Relaxed structures from a DFT study of Os on Hf's site in HfO2 (P21/c)

They can include metastable forms and reference structures, such as a clean host or a free molecule. Learned potentials proposed many of the starting structures, and made any amorphous part.

A periodic cell (Hf47O96Os, charge -2), relaxed in HSE06:
144
Lattice="-4.2489 10.3633 -5.2169 4.2489 10.3633 5.2169 11.0918 -5.1816 -5.2374" pbc="T T T"
Os 7.842 5.301 -8.589
O 6.103 6.533 -7.923
O 6.652 3.759 -7.69
O 6.659 9.059 -7.73
O 8.496 0.877 -7.057
O 8.491 11.273 -7.052
O 3.367 6.035 -7.027
O 8.553 6.248 -6.912
Hf 5.141 4.984 -6.782
Hf 5.078 10.157 -6.764
Hf 7.304 2.339 -6.312
Hf 2.208 7.544 -6.319
Hf 7.264 7.615 -6.312
O -1.149 8.585 -6.084
O 8.964 -1.655 -6.018
O 3.92 3.476 -6.023
O 8.999 3.456 -6.036
O 3.924 8.63 -6.033
O 8.986 8.731 -5.988
O 10.675 -3.747 -5.548
O 10.847 1.269 -5.356
O 10.855 6.449 -5.353
O 5.746 11.64 -5.351
O 5.738 1.253 -5.338
O 0.652 6.407 -5.35
O 5.734 6.449 -5.323
O 0.627 11.608 -5.337
O 10.857 11.641 -5.346
O 6.229 3.938 -5.103
O 1.145 9.098 -5.137
O 6.201 9.14 -5.106
O 8.056 1.708 -4.417
O 2.933 6.901 -4.409
O 8.013 6.951 -4.385
O -2.219 12.059 -4.374
O 2.938 12.081 -4.424
O 8.07 12.097 -4.434
Hf 9.809 -2.423 -4.16
Hf 9.77 2.82 -4.159
Hf -0.412 7.957 -4.163
Hf 9.761 7.99 -4.157
Hf 9.821 13.23 -4.157
Hf 4.664 2.815 -4.145
Hf 4.651 7.99 -4.132
Hf -0.538 13.131 -4.124
Hf 4.649 13.17 -4.148
Hf 6.885 0.199 -3.701
Hf 11.982 0.233 -3.717
Hf 1.765 5.379 -3.685
Hf 6.871 5.413 -3.701
Hf 11.97 5.398 -3.737
Hf 1.747 10.566 -3.7
Hf 6.893 10.605 -3.712
Hf 11.995 10.586 -3.719
Hf 6.883 15.763 -3.7
O -1.511 9.447 -3.52
O 8.592 -0.883 -3.415
O 3.477 4.3 -3.399
O 8.587 4.321 -3.429
O 3.491 9.506 -3.429
O 8.586 9.498 -3.408
O 3.468 14.674 -3.425
O 8.589 14.672 -3.414
O 5.313 1.335 -2.73
O 10.416 1.346 -2.741
O 0.204 6.498 -2.724
O 5.296 6.516 -2.716
O 10.394 6.511 -2.747
O 0.199 11.689 -2.729
O 5.32 11.703 -2.744
O 10.419 11.672 -2.743
O 5.306 16.876 -2.736
O 5.798 -1.345 -2.515
O 0.669 3.823 -2.487
O 5.782 3.849 -2.495
O 10.894 3.852 -2.518
O 0.746 9.013 -2.519
O 5.791 9.028 -2.501
O 10.896 9.019 -2.519
O 0.656 14.207 -2.486
O 5.777 14.212 -2.505
O 2.511 0.851 -1.818
O 7.608 0.866 -1.808
O 2.502 6.046 -1.798
O 7.603 6.04 -1.799
O 12.696 6.057 -1.849
O 2.517 11.244 -1.823
O 7.62 11.24 -1.813
O 2.484 16.404 -1.806
Hf -1.008 10.14 -1.643
Hf 4.225 -0.225 -1.531
Hf -0.886 4.947 -1.513
Hf 4.209 4.949 -1.504
Hf 9.334 4.972 -1.539
Hf 9.336 10.143 -1.542
Hf 4.227 10.153 -1.54
Hf -0.892 15.346 -1.514
Hf 4.201 15.324 -1.534
Hf 6.427 2.377 -1.083
Hf 11.57 2.393 -1.094
Hf 1.321 7.575 -1.094
Hf 6.431 7.553 -1.088
Hf 11.56 7.559 -1.102
Hf 1.312 12.722 -1.089
Hf 6.458 12.755 -1.096
Hf 1.324 17.967 -1.071
Hf 1.31 2.307 -1.036
O 3.026 3.452 -0.782
O 8.158 3.458 -0.819
O 13.26 3.504 -0.808
O 3.057 8.647 -0.812
O 8.151 8.634 -0.818
O 3.044 13.819 -0.806
O 4.866 6.432 -0.109
O 9.978 6.442 -0.13
O 4.893 11.62 -0.144
O 5.345 3.916 0.114
O 10.463 3.937 0.101
O 0.242 3.954 0.122
O 0.23 9.102 0.097
O 5.358 9.105 0.104
O 10.453 9.11 0.097
O 0.246 14.299 0.113
O 5.358 14.276 0.114
O 0.243 19.526 0.105
O 2.07 6.915 0.799
O 7.173 6.901 0.804
O 12.281 6.908 0.788
O 2.081 12.071 0.79
O 7.196 12.09 0.789
O 2.087 17.253 0.789
Hf 3.78 8.005 1.092
Hf 8.9 7.981 1.071
Hf 3.795 13.161 1.084
Hf 5.986 5.39 1.529
Hf 6.021 10.579 1.502
O 2.607 4.331 1.821
O 2.603 9.496 1.802
O 7.747 9.502 1.78
O 2.613 14.657 1.809
O 4.469 11.671 2.437
O 4.438 6.534 2.499
O 4.928 9.04 2.707
Hf 3.366 10.189 3.711

A periodic cell (Hf47O96Os, charge -1, net moment 1 μB), relaxed in HSE06:
144
Lattice="-4.2489 10.3633 -5.2169 4.2489 10.3633 5.2169 11.0918 -5.1816 -5.2374" pbc="T T T"
Os 7.774 5.31 -8.732
O 6.133 6.497 -7.948
O 6.666 3.81 -7.715
O 6.657 9.027 -7.734
O 8.493 0.886 -7.053
O 3.362 6.047 -7.028
O 8.519 6.097 -7.035
O 8.483 11.245 -7.043
Hf 5.103 4.976 -6.769
Hf 5.083 10.144 -6.763
Hf 7.312 2.363 -6.314
Hf 2.192 7.553 -6.308
Hf 7.299 7.565 -6.336
O 8.978 -1.672 -6.024
O 3.911 3.468 -6.026
O 9.016 3.48 -6.026
O -1.185 8.628 -6.034
O 3.91 8.64 -6.026
O 9.016 8.661 -6.03
O 10.714 -3.795 -5.49
O 10.849 1.268 -5.353
O 10.855 6.443 -5.352
O 10.854 11.637 -5.351
O 5.744 1.256 -5.343
O 0.63 6.428 -5.338
O 5.739 6.445 -5.341
O 0.627 11.611 -5.336
O 5.743 11.626 -5.348
O 6.22 3.93 -5.113
O 1.118 9.102 -5.11
O 6.219 9.113 -5.122
O 8.056 1.712 -4.426
O 2.936 6.895 -4.415
O 8.048 6.9 -4.44
O -2.216 12.037 -4.405
O 2.939 12.079 -4.425
O 8.065 12.091 -4.434
Hf 9.797 -2.414 -4.162
Hf 9.761 7.991 -4.152
Hf 9.801 13.22 -4.157
Hf 4.656 2.807 -4.146
Hf 9.767 2.81 -4.149
Hf -0.459 7.985 -4.138
Hf 4.655 7.987 -4.142
Hf -0.533 13.125 -4.13
Hf 4.651 13.173 -4.145
Hf 6.883 0.204 -3.701
Hf 11.982 0.219 -3.715
Hf 1.758 5.387 -3.692
Hf 6.871 5.402 -3.708
Hf 11.988 5.403 -3.71
Hf 1.759 10.578 -3.703
Hf 6.883 10.593 -3.718
Hf 11.986 10.588 -3.714
Hf 6.874 15.765 -3.703
O 8.592 -0.881 -3.417
O 3.471 4.295 -3.404
O 8.584 4.308 -3.421
O -1.595 9.474 -3.411
O 3.479 9.493 -3.421
O 8.585 9.489 -3.423
O 3.466 14.671 -3.418
O 8.578 14.667 -3.411
O 5.311 1.333 -2.731
O 10.42 1.335 -2.739
O 0.2 6.512 -2.724
O 5.302 6.512 -2.728
O 10.404 6.518 -2.744
O 0.203 11.689 -2.719
O 5.312 11.699 -2.742
O 10.418 11.695 -2.74
O 5.302 16.879 -2.732
O 5.788 -1.339 -2.504
O 0.664 3.832 -2.493
O 5.784 3.847 -2.5
O 10.896 3.848 -2.514
O 0.693 9.024 -2.493
O 5.788 9.027 -2.511
O 10.894 9.032 -2.513
O 0.662 14.208 -2.49
O 5.776 14.213 -2.506
O 2.511 0.866 -1.832
O 7.616 0.87 -1.813
O 2.502 6.042 -1.802
O 7.615 6.055 -1.822
O 12.705 6.057 -1.834
O 2.51 11.24 -1.814
O 7.617 11.238 -1.825
O 2.492 16.419 -1.812
Hf 4.217 -0.218 -1.529
Hf 4.211 4.943 -1.512
Hf -0.892 4.955 -1.517
Hf 9.333 4.968 -1.539
Hf -0.871 10.14 -1.528
Hf 4.224 10.148 -1.537
Hf 9.332 10.15 -1.54
Hf -0.892 15.337 -1.521
Hf 4.208 15.335 -1.533
Hf 1.307 2.321 -1.057
Hf 6.432 2.376 -1.088
Hf 11.566 2.382 -1.094
Hf 1.332 7.551 -1.088
Hf 6.433 7.551 -1.095
Hf 11.553 7.564 -1.097
Hf 1.328 12.742 -1.09
Hf 6.447 12.746 -1.1
Hf 1.321 17.951 -1.081
O 3.023 3.45 -0.785
O 8.152 3.466 -0.812
O 13.266 3.488 -0.815
O 3.048 8.644 -0.809
O 8.149 8.644 -0.816
O 3.044 13.828 -0.805
O 4.867 6.431 -0.118
O 9.977 6.439 -0.128
O 4.882 11.621 -0.138
O 0.238 3.948 0.116
O 5.34 3.912 0.112
O 10.464 3.931 0.101
O 0.244 9.109 0.111
O 5.354 9.104 0.1
O 10.452 9.109 0.102
O 0.239 14.296 0.116
O 5.356 14.284 0.109
O 0.244 19.521 0.101
O 2.069 6.905 0.801
O 7.176 6.892 0.79
O 12.281 6.908 0.79
O 2.072 12.085 0.797
O 7.194 12.077 0.779
O 2.072 17.264 0.795
Hf 3.784 7.998 1.088
Hf 8.895 7.983 1.072
Hf 3.793 13.169 1.085
Hf 5.989 5.387 1.52
Hf 6.015 10.578 1.504
O 2.606 4.317 1.815
O 2.607 9.495 1.804
O 7.73 9.486 1.795
O 2.608 14.669 1.807
O 4.434 6.522 2.493
O 4.457 11.678 2.451
O 4.924 9.032 2.707
Hf 3.366 10.179 3.708

A periodic cell (Hf47O96Os, charge +2, net moment 2 μB), relaxed in HSE06:
144
Lattice="-4.2489 10.3633 -5.2169 4.2489 10.3633 5.2169 11.0918 -5.1816 -5.2374" pbc="T T T"
Hf 7.746 5.397 -8.929
O 6.185 6.514 -7.956
O 6.664 3.851 -7.728
O 6.664 9.033 -7.734
O 8.517 11.278 -7.105
O 8.494 0.88 -7.047
O 8.5 6.049 -7.042
O 3.371 6.063 -7.04
Hf 5.086 4.966 -6.753
Hf 5.079 10.144 -6.756
Hf 7.302 2.375 -6.317
Hf 2.193 7.556 -6.304
Hf 7.312 7.552 -6.315
O 9.012 -1.733 -6.042
O 3.901 3.485 -6.002
O 9.028 3.474 -6.016
O -1.204 8.649 -6.018
O 3.899 8.65 -6.023
O 9.024 8.651 -6.034
O 10.86 -3.928 -5.352
O 10.935 1.306 -5.422
O 5.748 11.623 -5.357
O 10.867 11.609 -5.351
O 5.741 1.264 -5.337
O 0.606 6.435 -5.292
O 5.741 6.438 -5.342
O 10.864 6.379 -5.331
O 0.625 11.635 -5.341
O 6.221 3.92 -5.108
O 1.098 9.117 -5.088
O 6.22 9.102 -5.125
O 8.067 12.06 -4.461
O 8.078 1.687 -4.445
O 2.937 6.89 -4.422
O 8.055 6.892 -4.436
O -2.175 12.088 -4.42
O 2.941 12.076 -4.428
Hf -0.467 7.994 -4.154
Hf 4.662 13.172 -4.153
Hf 9.752 -2.394 -4.147
Hf 4.645 2.815 -4.133
Hf 9.745 2.811 -4.141
Hf 4.658 7.981 -4.147
Hf 9.766 7.983 -4.14
Hf -0.455 13.16 -4.136
Hf 9.767 13.171 -4.149
Hf 6.869 0.206 -3.707
Hf 11.979 0.168 -3.699
Hf 1.759 5.394 -3.709
Hf 6.87 5.4 -3.71
Hf 12.009 5.389 -3.704
Hf 1.787 10.591 -3.711
Hf 6.885 10.572 -3.718
Hf 11.98 10.577 -3.714
Hf 6.87 15.755 -3.7
O 8.585 -0.891 -3.42
O 3.454 4.339 -3.375
O 8.584 4.301 -3.419
O -1.58 9.51 -3.407
O 3.482 9.487 -3.413
O 8.59 9.478 -3.416
O 3.478 14.671 -3.419
O 8.583 14.655 -3.41
O 10.426 1.319 -2.775
O 5.309 1.338 -2.733
O 5.296 6.512 -2.726
O 10.424 6.512 -2.731
O 0.209 11.663 -2.722
O 5.29 11.672 -2.731
O 10.426 11.698 -2.736
O 5.298 16.875 -2.712
O 0.26 6.598 -2.595
O 5.775 -1.334 -2.498
O 10.901 3.847 -2.539
O 0.675 3.87 -2.496
O 5.769 3.856 -2.494
O 5.789 9.025 -2.508
O 10.904 9.031 -2.509
O 0.664 14.196 -2.499
O 5.783 14.196 -2.512
O 0.743 8.925 -2.425
O 2.501 0.886 -1.822
O 7.621 0.877 -1.827
O 12.739 6.048 -1.846
O 7.614 6.057 -1.821
O 2.449 6.159 -1.776
O 2.506 11.22 -1.805
O 7.623 11.251 -1.834
O 2.492 16.407 -1.807
Hf 4.232 10.183 -1.57
Hf 4.218 -0.205 -1.534
Hf -0.923 4.932 -1.527
Hf 4.241 4.968 -1.505
Hf 9.334 4.969 -1.535
Hf -0.894 10.139 -1.52
Hf 9.333 10.15 -1.532
Hf -0.887 15.322 -1.521
Hf 4.216 15.325 -1.531
Hf 1.33 2.379 -1.088
Hf 6.446 2.375 -1.103
Hf 11.564 2.379 -1.113
Os 1.311 7.546 -1.065
Hf 11.538 7.545 -1.102
Hf 6.446 7.555 -1.105
Hf 1.327 12.731 -1.077
Hf 6.453 12.743 -1.095
Hf 1.331 17.92 -1.083
O 2.867 8.578 -0.868
O 3.024 3.503 -0.79
O 8.156 3.467 -0.809
O 13.276 3.473 -0.818
O 8.135 8.663 -0.798
O 3.046 13.812 -0.812
O 9.972 6.438 -0.117
O 4.848 6.451 -0.122
O 4.884 11.626 -0.129
O 0.209 3.94 0.113
O 5.352 3.936 0.101
O 10.476 3.925 0.088
O 0.325 8.998 0.055
O 5.235 9.104 0.074
O 10.459 9.1 0.101
O 0.246 14.267 0.118
O 5.359 14.3 0.106
O 0.252 19.467 0.115
O 2.03 6.904 0.656
O 7.158 6.913 0.795
O 12.299 6.878 0.772
O 2.078 12.081 0.804
O 7.182 12.09 0.798
O 2.084 17.265 0.808
Hf 3.808 7.968 1.098
Hf 8.892 7.987 1.083
Hf 3.795 13.168 1.072
Hf 6.018 5.391 1.521
Hf 6.004 10.586 1.514
O 2.616 4.32 1.799
O 2.613 9.455 1.785
O 7.706 9.491 1.801
O 2.639 14.699 1.799
O 4.431 6.52 2.481
O 4.443 11.702 2.487
O 4.925 9.023 2.708
Hf 3.364 10.147 3.695

A periodic cell (Hf47O96Os, charge +2, net moment 2 μB), relaxed in HSE06:
144
Lattice="-4.2489 10.3633 -5.2169 4.2489 10.3633 5.2169 11.0918 -5.1816 -5.2374" pbc="T T T"
Hf 7.738 5.405 -8.935
O 6.101 6.618 -8.031
O 6.584 8.946 -7.861
O 6.635 3.881 -7.734
O 8.477 0.86 -7.037
O 8.425 6.034 -7.049
O 3.362 6.057 -7.043
O 8.454 11.208 -7.038
Hf 5.057 4.952 -6.745
Hf 5.085 10.15 -6.747
Hf 7.299 2.384 -6.32
Hf 2.186 7.562 -6.308
Hf 7.311 7.55 -6.302
O 3.903 3.467 -6.028
O 9.019 3.456 -6.036
O 9.009 8.642 -6.047
O -1.211 8.652 -6.02
O 3.907 8.653 -6.034
O 9.063 -1.724 -5.895
O 10.884 1.241 -5.352
O 5.746 6.426 -5.368
O 10.841 6.44 -5.354
O 10.847 11.64 -5.357
O 10.768 -3.818 -5.294
O 5.741 1.245 -5.34
O 0.624 6.441 -5.331
O 0.623 11.623 -5.348
O 5.734 11.607 -5.345
O 6.238 9.109 -5.164
O 6.219 3.908 -5.115
O 1.103 9.106 -5.114
O 2.944 12.059 -4.454
O 8.069 1.677 -4.449
O 2.945 6.894 -4.432
O 8.048 6.894 -4.438
O -2.183 12.07 -4.44
O 8.047 12.095 -4.427
Os 9.782 -2.365 -4.174
Hf 9.764 2.801 -4.151
Hf 4.652 7.988 -4.152
Hf 9.762 7.987 -4.156
Hf 9.766 13.176 -4.161
Hf 4.647 2.806 -4.136
Hf -0.468 7.991 -4.14
Hf -0.458 13.169 -4.139
Hf 4.64 13.164 -4.144
Hf 6.852 0.212 -3.734
Hf 12.016 0.249 -3.712
Hf 1.765 5.4 -3.7
Hf 6.875 5.385 -3.705
Hf 11.978 5.396 -3.717
Hf 1.758 10.577 -3.703
Hf 6.877 10.582 -3.708
Hf 11.98 10.584 -3.718
Hf 6.861 15.724 -3.669
O 8.644 -0.979 -3.462
O 3.472 4.304 -3.412
O 8.592 4.295 -3.417
O -1.655 9.494 -3.414
O 3.473 9.48 -3.416
O 8.601 9.5 -3.432
O 3.47 14.655 -3.405
O 8.587 14.687 -3.434
O 5.324 1.324 -2.745
O 10.418 1.31 -2.743
O 0.18 6.511 -2.722
O 5.318 6.514 -2.741
O 10.418 6.521 -2.73
O 0.18 11.692 -2.728
O 5.31 11.71 -2.727
O 10.429 11.71 -2.74
O 5.305 16.881 -2.731
O 5.797 -1.332 -2.513
O 5.785 3.843 -2.506
O 10.899 3.841 -2.509
O 0.668 3.861 -2.464
O 0.659 9.03 -2.5
O 5.796 9.032 -2.527
O 10.911 9.023 -2.503
O 0.667 14.208 -2.503
O 5.803 14.235 -2.508
O 7.639 0.841 -1.864
O 2.509 0.88 -1.82
O 2.508 6.071 -1.819
O 7.636 6.053 -1.823
O 12.73 6.088 -1.807
O 7.616 11.236 -1.82
O 2.51 11.251 -1.829
O 2.503 16.429 -1.823
Hf 4.223 -0.22 -1.529
Hf -0.885 5.012 -1.539
Hf 4.224 4.974 -1.532
Hf 9.338 4.957 -1.537
Hf -0.902 10.147 -1.527
Hf 4.223 10.151 -1.539
Hf 9.324 10.153 -1.543
Hf -0.887 15.329 -1.525
Hf 4.208 15.335 -1.521
Hf 1.348 2.369 -1.098
Hf 6.448 2.365 -1.106
Hf 11.547 2.376 -1.094
Hf 1.341 7.574 -1.092
Hf 6.45 7.556 -1.105
Hf 11.534 7.575 -1.121
Hf 1.326 12.736 -1.09
Hf 6.431 12.735 -1.086
Hf 1.327 17.924 -1.099
O 3.015 3.493 -0.794
O 8.16 3.454 -0.82
O 13.264 3.463 -0.826
O 8.184 8.631 -0.817
O 3.043 8.666 -0.794
O 3.027 13.847 -0.778
O 4.883 6.444 -0.123
O 10.107 6.439 -0.096
O 4.866 11.619 -0.11
O 5.352 3.916 0.098
O 10.458 3.917 0.107
O 0.233 9.108 0.113
O 5.37 9.106 0.095
O 10.494 9.093 0.1
O 0.226 14.298 0.112
O 5.345 14.284 0.118
O 0.229 19.528 0.092
O 0.159 3.875 0.183
O 2.081 6.914 0.803
O 7.207 6.88 0.776
O 12.475 6.966 0.846
O 2.067 12.071 0.796
O 7.186 12.076 0.787
O 2.069 17.256 0.796
Hf 3.804 7.998 1.08
Hf 8.896 7.989 1.082
Hf 3.778 13.164 1.091
Hf 6.01 5.393 1.51
Hf 6.008 10.575 1.513
O 2.599 4.3 1.808
O 2.603 9.496 1.824
O 7.728 9.486 1.799
O 2.576 14.629 1.866
O 4.438 6.512 2.487
O 4.441 11.697 2.517
O 4.918 9.031 2.709
Hf 3.334 10.155 3.682

A periodic cell (Hf47O96Os, net moment 2 μB), relaxed in HSE06:
144
Lattice="-4.2489 10.3633 -5.2169 4.2489 10.3633 5.2169 11.0918 -5.1816 -5.2374" pbc="T T T"
Hf 7.707 5.443 -8.922
O 6.143 6.608 -7.982
O 6.643 3.877 -7.731
O 6.783 9.162 -7.583
O 8.524 11.283 -7.054
O 8.482 0.881 -7.049
O 3.351 6.046 -7.035
O 8.462 6.068 -7.048
Hf 5.08 4.99 -6.757
Hf 5.124 10.105 -6.758
Hf 7.301 2.386 -6.323
Hf 2.193 7.557 -6.31
Hf 7.296 7.594 -6.331
O 8.985 -1.698 -6.03
O 3.915 3.47 -6.026
O 9.019 3.467 -6.039
O -1.203 8.65 -6.024
O 3.906 8.642 -6.021
O 9.044 8.649 -6.031
O 10.781 -3.907 -5.353
O 10.852 6.44 -5.354
O 0.628 11.62 -5.351
O 10.857 11.635 -5.352
O 5.755 1.244 -5.345
O 10.861 1.241 -5.346
O 0.621 6.439 -5.333
O 5.74 6.438 -5.346
O 5.75 11.603 -5.344
O 6.225 3.922 -5.118
O 1.104 9.108 -5.112
O 6.205 9.09 -5.073
O 8.069 1.698 -4.45
O 2.945 12.056 -4.45
O 2.933 6.893 -4.426
O 8.051 6.905 -4.431
O -2.182 12.077 -4.438
O 8.053 12.083 -4.43
Os 9.689 -2.454 -4.342
Hf 9.76 7.995 -4.16
Hf 9.766 13.183 -4.153
Hf 4.664 2.8 -4.143
Hf 9.772 2.807 -4.149
Hf -0.47 8.002 -4.132
Hf 4.646 7.985 -4.13
Hf -0.46 13.173 -4.142
Hf 4.648 13.156 -4.145
Hf 6.924 0.18 -3.726
Hf 11.968 0.189 -3.684
Hf 1.761 5.399 -3.696
Hf 6.877 5.404 -3.717
Hf 11.979 5.398 -3.721
Hf 1.757 10.576 -3.7
Hf 6.871 10.582 -3.703
Hf 11.987 10.588 -3.717
Hf 6.859 15.735 -3.692
O 8.678 -0.96 -3.467
O 3.476 4.3 -3.415
O 8.587 4.301 -3.426
O -1.658 9.503 -3.412
O 3.467 9.482 -3.404
O 8.592 9.499 -3.423
O 3.476 14.659 -3.417
O 8.582 14.671 -3.418
O 5.332 1.313 -2.748
O 10.423 1.356 -2.737
O 0.188 6.518 -2.719
O 5.31 6.51 -2.732
O 10.407 6.517 -2.741
O 0.189 11.701 -2.733
O 5.306 11.699 -2.727
O 10.424 11.711 -2.74
O 5.297 16.874 -2.733
O 5.795 -1.342 -2.513
O 5.788 3.834 -2.509
O 0.668 3.86 -2.474
O 10.901 3.859 -2.509
O 0.663 9.033 -2.499
O 5.781 9.03 -2.488
O 10.898 9.03 -2.514
O 0.681 14.211 -2.504
O 5.788 14.211 -2.5
O 7.65 0.844 -1.866
O 2.504 0.878 -1.815
O 7.616 6.049 -1.82
O 2.511 6.06 -1.818
O 12.724 6.075 -1.838
O 2.506 11.247 -1.821
O 7.618 11.239 -1.815
O 2.505 16.42 -1.815
Hf 4.225 -0.214 -1.539
Hf -0.893 4.99 -1.518
Hf 4.226 4.96 -1.534
Hf 9.324 4.952 -1.539
Hf 4.219 10.149 -1.524
Hf -0.91 10.153 -1.534
Hf 9.33 10.152 -1.537
Hf -0.887 15.338 -1.528
Hf 4.216 15.332 -1.525
Hf 6.455 2.345 -1.12
Hf 1.323 2.38 -1.082
Hf 11.553 2.37 -1.104
Hf 11.503 7.544 -1.127
Hf 1.332 7.554 -1.08
Hf 6.441 7.555 -1.093
Hf 1.326 12.742 -1.09
Hf 6.446 12.742 -1.086
Hf 1.33 17.928 -1.091
O 8.159 3.445 -0.822
O 3.027 3.476 -0.804
O 13.256 3.484 -0.809
O 8.163 8.642 -0.813
O 3.039 8.651 -0.8
O 3.042 13.832 -0.796
O 4.876 6.434 -0.122
O 9.997 6.427 -0.125
O 4.876 11.621 -0.113
O 5.356 3.915 0.097
O 10.456 3.914 0.105
O 0.236 9.105 0.112
O 5.352 9.104 0.112
O 10.473 9.086 0.096
O 0.253 14.298 0.114
O 5.352 14.286 0.118
O 0.236 19.5 0.107
O 0.188 3.873 0.164
O 2.07 6.893 0.796
O 7.19 6.892 0.789
O 12.308 6.865 0.778
O 2.073 12.078 0.794
O 7.193 12.076 0.792
O 2.073 17.267 0.796
Hf 3.779 7.978 1.081
Hf 8.898 7.986 1.08
Hf 3.781 13.172 1.089
Hf 6.01 5.39 1.513
Hf 6.005 10.579 1.519
O 2.623 4.311 1.805
O 2.6 9.488 1.806
O 7.721 9.485 1.8
O 2.604 14.668 1.823
O 4.455 6.517 2.488
O 4.443 11.703 2.499
O 4.913 9.032 2.717
Hf 3.337 10.142 3.681

A periodic cell (Hf47O96Os, charge -1, net moment 1 μB), relaxed in HSE06:
144
Lattice="-4.2489 10.3633 -5.2169 4.2489 10.3633 5.2169 11.0918 -5.1816 -5.2374" pbc="T T T"
Hf 7.726 5.366 -8.946
O 6.168 6.513 -7.945
O 6.635 3.867 -7.69
O 6.658 9.023 -7.731
O 8.486 11.228 -7.053
O 8.484 0.876 -7.045
O 8.485 6.05 -7.043
O 3.362 6.059 -7.033
Hf 5.103 10.158 -6.758
Hf 5.077 4.967 -6.742
Hf 7.299 2.376 -6.323
Hf 7.308 7.548 -6.326
Hf 2.197 7.562 -6.31
O 9.02 -1.719 -6.033
O 3.898 3.468 -6.017
O 9.02 3.46 -6.035
O -1.189 8.637 -6.028
O 9.023 8.64 -6.039
O 3.916 8.653 -6.029
O 10.853 1.249 -5.354
O 10.854 11.598 -5.354
O 10.848 -3.976 -5.339
O 5.736 1.261 -5.347
O 0.639 6.436 -5.34
O 5.738 6.442 -5.338
O 10.848 6.436 -5.349
O 0.628 11.614 -5.339
O 5.752 11.634 -5.35
O 6.21 3.924 -5.1
O 1.114 9.106 -5.11
O 6.225 9.114 -5.121
O 8.069 12.095 -4.454
O 8.048 1.717 -4.433
O 2.943 6.901 -4.422
O 8.044 6.901 -4.429
O -2.174 12.057 -4.423
O 2.94 12.079 -4.427
Hf 9.771 -2.406 -4.157
Hf 9.76 7.994 -4.15
Hf 4.66 13.169 -4.15
Hf 9.785 13.224 -4.181
Hf 4.645 2.799 -4.138
Hf 9.764 2.803 -4.148
Hf -0.461 7.981 -4.141
Hf 4.658 7.994 -4.143
Hf -0.474 13.163 -4.144
Hf 6.884 0.21 -3.706
Hf 11.984 0.208 -3.717
Hf 1.76 5.395 -3.699
Hf 6.868 5.397 -3.701
Hf 11.963 5.405 -3.711
Hf 1.759 10.577 -3.7
Hf 6.881 10.602 -3.726
Hf 11.984 10.59 -3.721
Hf 6.875 15.764 -3.709
O 8.6 -0.874 -3.426
O 3.475 4.307 -3.413
O 8.582 4.305 -3.424
O -1.613 9.488 -3.404
O 3.477 9.49 -3.416
O 8.59 9.504 -3.436
O 3.476 14.675 -3.425
O 8.58 14.679 -3.406
O 5.315 1.332 -2.732
O 10.43 1.337 -2.748
O 0.198 6.514 -2.725
O 5.304 6.518 -2.728
O 10.399 6.521 -2.745
O 0.196 11.697 -2.724
O 5.308 11.699 -2.738
O 10.428 11.713 -2.745
O 5.304 16.884 -2.735
O 5.79 -1.333 -2.506
O 0.674 3.85 -2.498
O 5.78 3.846 -2.496
O 10.889 3.856 -2.519
O 0.688 9.027 -2.494
O 5.79 9.034 -2.51
O 10.892 9.033 -2.514
O 0.672 14.21 -2.499
O 5.781 14.212 -2.507
O 2.514 0.878 -1.827
O 7.626 0.874 -1.82
O 2.507 6.056 -1.815
O 7.613 6.052 -1.817
O 12.687 6.071 -1.827
O 2.508 11.237 -1.817
O 7.621 11.25 -1.834
O 2.5 16.427 -1.821
Hf 4.217 -0.22 -1.535
Hf -0.894 4.957 -1.524
Hf 4.209 4.952 -1.52
Hf 9.333 4.967 -1.535
Hf -0.896 10.142 -1.528
Hf 4.221 10.144 -1.531
Hf 9.334 10.158 -1.546
Hf -0.89 15.326 -1.523
Hf 4.209 15.342 -1.537
Hf 1.291 2.326 -1.081
Hf 6.441 2.372 -1.093
Hf 11.625 2.42 -1.108
Hf 1.331 7.554 -1.086
Hf 6.436 7.558 -1.096
Hf 11.551 7.56 -1.1
Hf 1.325 12.735 -1.089
Hf 6.436 12.738 -1.092
Hf 1.295 17.959 -1.076
O 3.027 3.455 -0.804
O 8.153 3.466 -0.813
O 13.308 3.508 -0.833
O 3.044 8.645 -0.798
O 8.156 8.65 -0.823
O 3.035 13.833 -0.812
O 4.873 6.432 -0.116
O 9.974 6.443 -0.129
O 4.872 11.615 -0.125
O 0.238 3.908 0.113
O 5.348 3.919 0.11
O 10.465 3.934 0.097
O 0.237 9.102 0.114
O 5.353 9.1 0.103
O 10.462 9.117 0.1
O 0.243 14.277 0.115
O 5.348 14.289 0.105
O 0.378 19.34 0.252
O 2.076 6.884 0.792
O 7.182 6.905 0.788
O 12.277 6.917 0.796
O 2.076 12.065 0.788
O 7.181 12.077 0.788
O 2.114 17.217 0.786
Hf 3.793 7.98 1.098
Hf 8.9 7.992 1.07
Hf 3.78 13.182 1.076
Hf 6.009 5.401 1.524
Hf 5.989 10.569 1.531
O 2.609 4.3 1.805
O 2.573 9.448 1.798
O 7.73 9.498 1.79
O 2.599 14.659 1.815
O 4.435 6.518 2.496
O 4.426 11.735 2.478
O 4.959 9.049 2.71
Os 3.318 10.235 3.495
